Relaxed structures from a DFT study of AlH2(N(CH3)2) adsorbed on Al-terminated θ-CuAl2(001)

They can include metastable forms and reference structures, such as a clean host or a free molecule. Learned potentials proposed many of the starting structures, and made any amorphous part.

A slab (Al65C2Cu24H8N), relaxed in rev-vdW-DF2 with the first 48 atoms held:
100
Lattice="12.0884 0 0 0 12.0884 0 0 0 25" pbc="T T F"
Al 3.979 0.957 6
Al 10.023 0.957 6
Al 0.957 2.065 6
Al 7.001 2.065 6
Al 5.088 3.979 6
Al 11.132 3.979 6
Al 2.065 5.088 6
Al 8.11 5.088 6
Al 3.979 7.001 6
Al 10.023 7.001 6
Al 0.957 8.11 6
Al 7.001 8.11 6
Al 5.088 10.023 6
Al 11.132 10.023 6
Al 2.065 11.132 6
Al 8.11 11.132 6
Cu 0 0 7.218
Cu 6.044 0 7.218
Cu 3.022 3.022 7.218
Cu 9.066 3.022 7.218
Cu 0 6.044 7.218
Cu 6.044 6.044 7.218
Cu 3.022 9.066 7.218
Cu 9.066 9.066 7.218
Al 2.065 0.957 8.435
Al 8.11 0.957 8.435
Al 5.088 2.065 8.435
Al 11.132 2.065 8.435
Al 0.957 3.979 8.435
Al 7.001 3.979 8.435
Al 3.979 5.088 8.435
Al 10.023 5.088 8.435
Al 2.065 7.001 8.435
Al 8.11 7.001 8.435
Al 5.088 8.11 8.435
Al 11.132 8.11 8.435
Al 0.957 10.023 8.435
Al 7.001 10.023 8.435
Al 3.979 11.132 8.435
Al 10.023 11.132 8.435
Cu 0 0 9.653
Cu 6.044 0 9.653
Cu 3.022 3.022 9.653
Cu 9.066 3.022 9.653
Cu 0 6.044 9.653
Cu 6.044 6.044 9.653
Cu 3.022 9.066 9.653
Cu 9.066 9.066 9.653
Al 3.97 0.922 10.783
Al 10.023 0.942 10.824
Al 0.968 2.079 10.829
Al 6.995 2.065 10.825
Al 5.088 3.957 10.82
Al 11.147 3.983 10.829
Al 2.067 5.106 10.761
Al 8.1 5.096 10.821
Al 3.955 7.008 10.828
Al 9.995 6.996 10.811
Al 6.96 8.14 10.768
Al 11.157 10.008 10.765
Al 8.12 11.129 10.821
Al 0.972 8.104 10.861
Al 5.048 10.034 10.875
Al 2.09 11.102 10.868
Cu 0.034 0.05 12.126
Cu 3.025 3.008 12.109
Cu 9.07 3.019 12.133
Cu 5.994 6.009 12.122
Cu 12.046 6.082 12.148
Cu 9.027 9.072 12.102
Cu 6.084 12.082 12.118
Cu 2.988 9.018 12.179
Al 2.248 0.843 13.036
Al 3.784 5.195 12.986
Al 11.157 8.251 12.995
Al 8.226 0.871 13.085
Al 5.074 2.028 13.132
Al 11.226 2.183 13.083
Al 6.931 3.893 13.089
Al 1.003 4.05 13.139
Al 9.9 5.171 13.079
Al 8.032 7.031 13.12
Al 6.91 9.92 13.056
Al 10.087 11.09 13.129
Al 5.098 8.007 13.249
Al 0.9 10.131 13.223
Al 1.866 7.001 13.431
Al 4.217 11.124 13.418
Al 3.077 9.184 14.742
H 1.583 10.199 14.833
H 4.537 8.1 14.874
N 2.021 7.596 15.373
H 0.172 8.646 15.59
H 3.721 6.346 15.721
C 0.76 7.875 16.102
C 2.77 6.613 16.196
H 0.148 6.958 16.17
H 2.175 5.692 16.323
H 0.979 8.223 17.126
H 2.981 7.035 17.194

A slab (Al65C2Cu24H8N), relaxed in rev-vdW-DF2 with the first 48 atoms held:
100
Lattice="12.0884 0 0 0 12.0884 0 0 0 25" pbc="T T F"
Al 3.979 0.957 6
Al 10.023 0.957 6
Al 0.957 2.065 6
Al 7.001 2.065 6
Al 5.088 3.979 6
Al 11.132 3.979 6
Al 2.065 5.088 6
Al 8.11 5.088 6
Al 3.979 7.001 6
Al 10.023 7.001 6
Al 0.957 8.11 6
Al 7.001 8.11 6
Al 5.088 10.023 6
Al 11.132 10.023 6
Al 2.065 11.132 6
Al 8.11 11.132 6
Cu 0 0 7.218
Cu 6.044 0 7.218
Cu 3.022 3.022 7.218
Cu 9.066 3.022 7.218
Cu 0 6.044 7.218
Cu 6.044 6.044 7.218
Cu 3.022 9.066 7.218
Cu 9.066 9.066 7.218
Al 2.065 0.957 8.435
Al 8.11 0.957 8.435
Al 5.088 2.065 8.435
Al 11.132 2.065 8.435
Al 0.957 3.979 8.435
Al 7.001 3.979 8.435
Al 3.979 5.088 8.435
Al 10.023 5.088 8.435
Al 2.065 7.001 8.435
Al 8.11 7.001 8.435
Al 5.088 8.11 8.435
Al 11.132 8.11 8.435
Al 0.957 10.023 8.435
Al 7.001 10.023 8.435
Al 3.979 11.132 8.435
Al 10.023 11.132 8.435
Cu 0 0 9.653
Cu 6.044 0 9.653
Cu 3.022 3.022 9.653
Cu 9.066 3.022 9.653
Cu 0 6.044 9.653
Cu 6.044 6.044 9.653
Cu 3.022 9.066 9.653
Cu 9.066 9.066 9.653
Al 3.966 0.944 10.809
Al 0.936 2.069 10.801
Al 7.009 2.058 10.822
Al 11.143 3.949 10.799
Al 5.107 3.951 10.812
Al 2.06 5.079 10.845
Al 8.125 5.077 10.82
Al 3.959 6.979 10.809
Al 10.01 6.974 10.808
Al 0.953 8.103 10.817
Al 6.991 8.113 10.823
Al 5.099 10.005 10.818
Al 11.159 9.994 10.77
Al 2.071 11.146 10.818
Al 8.14 11.154 10.832
Al 10.036 0.961 10.907
Cu 12.069 0.006 12.146
Cu 3.023 3.027 12.12
Cu 9.101 2.985 12.145
Cu 0.009 6.016 12.127
Cu 6.047 6.024 12.118
Cu 9.06 9.04 12.117
Cu 3.025 9.065 12.121
Cu 6.024 12.062 12.106
Al 8.093 0.869 13.072
Al 2.079 0.954 13.095
Al 5.114 2.07 13.106
Al 0.828 3.825 13.054
Al 6.979 3.925 13.098
Al 3.946 5.124 13.094
Al 10.003 5.096 13.086
Al 8.14 6.938 13.107
Al 2.094 6.978 13.115
Al 5.104 8.106 13.107
Al 11.161 8.094 13.09
Al 0.938 9.97 13.081
Al 6.951 9.964 13.095
Al 3.92 11.176 13.1
Al 10.181 10.906 13.185
Al 11.065 1.967 13.409
H 10.257 10.935 14.949
Al 9.278 0.236 15.311
N 10.686 1.589 15.357
H 0.222 0.233 15.591
H 9.229 3.134 15.559
C 10.158 2.797 16.043
H 10.893 3.621 15.996
C 11.896 1.126 16.08
H 0.581 1.915 16.085
H 8.639 12.069 16.751
H 11.648 0.875 17.127
H 9.945 2.577 17.104

A slab (Al65C2Cu24H8N), relaxed in rev-vdW-DF2 with the first 48 atoms held:
100
Lattice="12.0884 0 0 0 12.0884 0 0 0 25" pbc="T T F"
Al 3.979 0.957 6
Al 10.023 0.957 6
Al 0.957 2.065 6
Al 7.001 2.065 6
Al 5.088 3.979 6
Al 11.132 3.979 6
Al 2.065 5.088 6
Al 8.11 5.088 6
Al 3.979 7.001 6
Al 10.023 7.001 6
Al 0.957 8.11 6
Al 7.001 8.11 6
Al 5.088 10.023 6
Al 11.132 10.023 6
Al 2.065 11.132 6
Al 8.11 11.132 6
Cu 0 0 7.218
Cu 6.044 0 7.218
Cu 3.022 3.022 7.218
Cu 9.066 3.022 7.218
Cu 0 6.044 7.218
Cu 6.044 6.044 7.218
Cu 3.022 9.066 7.218
Cu 9.066 9.066 7.218
Al 2.065 0.957 8.435
Al 8.11 0.957 8.435
Al 5.088 2.065 8.435
Al 11.132 2.065 8.435
Al 0.957 3.979 8.435
Al 7.001 3.979 8.435
Al 3.979 5.088 8.435
Al 10.023 5.088 8.435
Al 2.065 7.001 8.435
Al 8.11 7.001 8.435
Al 5.088 8.11 8.435
Al 11.132 8.11 8.435
Al 0.957 10.023 8.435
Al 7.001 10.023 8.435
Al 3.979 11.132 8.435
Al 10.023 11.132 8.435
Cu 0 0 9.653
Cu 6.044 0 9.653
Cu 3.022 3.022 9.653
Cu 9.066 3.022 9.653
Cu 0 6.044 9.653
Cu 6.044 6.044 9.653
Cu 3.022 9.066 9.653
Cu 9.066 9.066 9.653
Al 3.965 0.93 10.804
Al 10.009 0.935 10.809
Al 0.957 2.067 10.827
Al 6.986 2.064 10.805
Al 5.087 3.97 10.797
Al 11.145 3.961 10.816
Al 2.097 5.103 10.812
Al 8.123 5.115 10.806
Al 10.012 6.996 10.813
Al 0.962 8.101 10.832
Al 6.987 8.109 10.805
Al 5.101 9.994 10.801
Al 11.154 9.998 10.811
Al 2.085 11.122 10.818
Al 8.113 11.129 10.837
Al 3.985 6.99 10.876
Cu 3.032 3.029 12.146
Cu 9.085 3.017 12.114
Cu 12.066 6.024 12.111
Cu 3.044 9.027 12.125
Cu 9.073 9.073 12.12
Cu 6.056 12.046 12.124
Cu 0.015 12.068 12.118
Cu 6.014 6.024 12.154
Al 7.006 3.889 13.03
Al 2.102 6.842 13.034
Al 2.122 0.885 13.092
Al 8.145 0.927 13.106
Al 5.125 2.01 13.079
Al 11.149 2.048 13.116
Al 0.888 3.915 13.067
Al 9.943 5.149 13.087
Al 8.096 7.023 13.126
Al 11.168 8.13 13.104
Al 6.907 9.89 13.067
Al 0.947 9.974 13.107
Al 3.977 11.104 13.121
Al 10.004 11.166 13.1
Al 5.05 8.045 13.292
Al 4.311 4.725 13.41
H 4.669 7.678 14.982
Al 3.311 6.679 15.316
N 4.237 4.945 15.388
H 2.39 3.892 15.578
H 6.201 5.737 15.596
H 3.835 2.934 15.994
C 3.38 3.938 16.06
H 6.027 4.034 16.112
C 5.534 5.022 16.098
H 2.744 7.061 16.761
H 3.241 4.199 17.122
H 5.38 5.352 17.141

A slab (Al65C2Cu24H8N), relaxed in rev-vdW-DF2 with the first 48 atoms held:
100
Lattice="12.0884 0 0 0 12.0884 0 0 0 25" pbc="T T F"
Al 3.979 0.957 6
Al 10.023 0.957 6
Al 0.957 2.065 6
Al 7.001 2.065 6
Al 5.088 3.979 6
Al 11.132 3.979 6
Al 2.065 5.088 6
Al 8.11 5.088 6
Al 3.979 7.001 6
Al 10.023 7.001 6
Al 0.957 8.11 6
Al 7.001 8.11 6
Al 5.088 10.023 6
Al 11.132 10.023 6
Al 2.065 11.132 6
Al 8.11 11.132 6
Cu 0 0 7.218
Cu 6.044 0 7.218
Cu 3.022 3.022 7.218
Cu 9.066 3.022 7.218
Cu 0 6.044 7.218
Cu 6.044 6.044 7.218
Cu 3.022 9.066 7.218
Cu 9.066 9.066 7.218
Al 2.065 0.957 8.435
Al 8.11 0.957 8.435
Al 5.088 2.065 8.435
Al 11.132 2.065 8.435
Al 0.957 3.979 8.435
Al 7.001 3.979 8.435
Al 3.979 5.088 8.435
Al 10.023 5.088 8.435
Al 2.065 7.001 8.435
Al 8.11 7.001 8.435
Al 5.088 8.11 8.435
Al 11.132 8.11 8.435
Al 0.957 10.023 8.435
Al 7.001 10.023 8.435
Al 3.979 11.132 8.435
Al 10.023 11.132 8.435
Cu 0 0 9.653
Cu 6.044 0 9.653
Cu 3.022 3.022 9.653
Cu 9.066 3.022 9.653
Cu 0 6.044 9.653
Cu 6.044 6.044 9.653
Cu 3.022 9.066 9.653
Cu 9.066 9.066 9.653
Al 10.006 0.941 10.812
Al 3.966 0.971 10.829
Al 0.949 2.095 10.77
Al 6.991 2.075 10.812
Al 5.097 3.971 10.809
Al 11.159 3.988 10.816
Al 8.129 5.101 10.792
Al 3.947 6.967 10.762
Al 10.025 6.994 10.834
Al 6.976 8.124 10.801
Al 5.09 10.018 10.829
Al 11.16 10.014 10.776
Al 8.107 11.143 10.82
Al 2.078 11.168 10.791
Al 2.025 5.083 10.901
Al 0.97 8.102 10.858
Cu 12.075 0.019 12.09
Cu 9.08 2.997 12.11
Cu 6.066 6.039 12.092
Cu 3.026 9.118 12.115
Cu 9.029 9.075 12.114
Cu 6.028 12.085 12.136
Cu 3.03 3.054 12.151
Cu 0.022 6.065 12.263
Al 11.261 2.173 12.984
Al 3.957 5.193 13.012
Al 11.157 8.333 13.026
Al 8.139 0.909 13.101
Al 1.999 1.022 13.136
Al 5.157 2.123 13.095
Al 7.018 3.973 13.106
Al 9.92 5.094 13.079
Al 8.114 6.987 13.089
Al 5.062 8.07 13.107
Al 6.906 9.949 13.086
Al 0.992 10.112 13.12
Al 10 11.154 13.092
Al 3.879 11.255 13.078
Al 2.197 7.121 13.201
Al 1.075 3.958 13.401
Al 0.138 6.306 14.775
H 1.605 7.241 14.859
N 0.916 4.575 15.316
H 11.041 3.767 15.563
H 2.91 5.263 15.613
H 11.231 6.831 15.914
C 12.007 3.795 16.09
C 2.158 4.644 16.121
H 0.261 2.755 16.233
H 2.577 3.632 16.267
H 11.847 4.26 17.078
H 1.953 5.083 17.112

A slab (Al65C2Cu24H8N), relaxed in rev-vdW-DF2 with the first 48 atoms held:
100
Lattice="12.0884 0 0 0 12.0884 0 0 0 25" pbc="T T F"
Al 3.979 0.957 6
Al 10.023 0.957 6
Al 0.957 2.065 6
Al 7.001 2.065 6
Al 5.088 3.979 6
Al 11.132 3.979 6
Al 2.065 5.088 6
Al 8.11 5.088 6
Al 3.979 7.001 6
Al 10.023 7.001 6
Al 0.957 8.11 6
Al 7.001 8.11 6
Al 5.088 10.023 6
Al 11.132 10.023 6
Al 2.065 11.132 6
Al 8.11 11.132 6
Cu 0 0 7.218
Cu 6.044 0 7.218
Cu 3.022 3.022 7.218
Cu 9.066 3.022 7.218
Cu 0 6.044 7.218
Cu 6.044 6.044 7.218
Cu 3.022 9.066 7.218
Cu 9.066 9.066 7.218
Al 2.065 0.957 8.435
Al 8.11 0.957 8.435
Al 5.088 2.065 8.435
Al 11.132 2.065 8.435
Al 0.957 3.979 8.435
Al 7.001 3.979 8.435
Al 3.979 5.088 8.435
Al 10.023 5.088 8.435
Al 2.065 7.001 8.435
Al 8.11 7.001 8.435
Al 5.088 8.11 8.435
Al 11.132 8.11 8.435
Al 0.957 10.023 8.435
Al 7.001 10.023 8.435
Al 3.979 11.132 8.435
Al 10.023 11.132 8.435
Cu 0 0 9.653
Cu 6.044 0 9.653
Cu 3.022 3.022 9.653
Cu 9.066 3.022 9.653
Cu 0 6.044 9.653
Cu 6.044 6.044 9.653
Cu 3.022 9.066 9.653
Cu 9.066 9.066 9.653
Al 3.971 0.942 10.806
Al 0.93 2.073 10.793
Al 6.999 2.069 10.803
Al 5.098 3.969 10.808
Al 11.133 3.954 10.79
Al 2.069 5.095 10.839
Al 8.116 5.1 10.812
Al 3.981 7.005 10.844
Al 10.006 6.994 10.81
Al 0.941 8.127 10.806
Al 6.991 8.135 10.797
Al 5.111 10.02 10.796
Al 11.13 10.03 10.802
Al 2.077 11.14 10.81
Al 10.019 0.943 10.879
Al 8.115 11.134 10.901
Cu 0.001 0.032 12.131
Cu 2.993 3.024 12.128
Cu 9.075 3.007 12.139
Cu 12.085 6.03 12.127
Cu 6.037 6.076 12.13
Cu 3.038 9.062 12.124
Cu 9.039 9.071 12.121
Cu 6.05 12.084 12.12
Al 0.758 3.795 13.026
Al 5.268 8.307 13.043
Al 2.127 0.896 13.066
Al 5.092 2.098 13.084
Al 6.951 3.967 13.076
Al 3.947 5.116 13.107
Al 9.976 5.126 13.072
Al 2.094 6.969 13.103
Al 8.122 6.996 13.113
Al 11.15 8.136 13.088
Al 0.934 9.992 13.082
Al 10.095 11.044 13.137
Al 3.995 11.126 13.121
Al 8.014 1.028 13.163
Al 10.961 1.913 13.444
Al 7.134 10.179 13.451
H 7.989 1.058 14.967
H 7.634 10.697 14.955
Al 9.331 0.021 15.335
N 10.635 1.596 15.384
H 0.174 0.241 15.613
H 9.181 3.135 15.58
H 0.569 1.946 15.993
C 11.878 1.166 16.069
C 10.098 2.789 16.077
H 10.835 3.613 16.074
H 11.682 0.972 17.138
H 9.858 2.547 17.128
